Relaxed crystal structures

Mn2Ni5Ge (P4/mmm), relaxed in r2SCAN:
{"group": "P4/mmm", "cell": {"a": 3.711, "c": 6.772}, "sites": [["Mn", "1a", 0, 0, 0], ["Mn", "1b", 0, 0, 0.5], ["Ge", "1c", 0.5, 0.5, 0], ["Ni", "1d", 0.5, 0.5, 0.5], ["Ni", "4i", 0, 0.5, 0.2478]]}
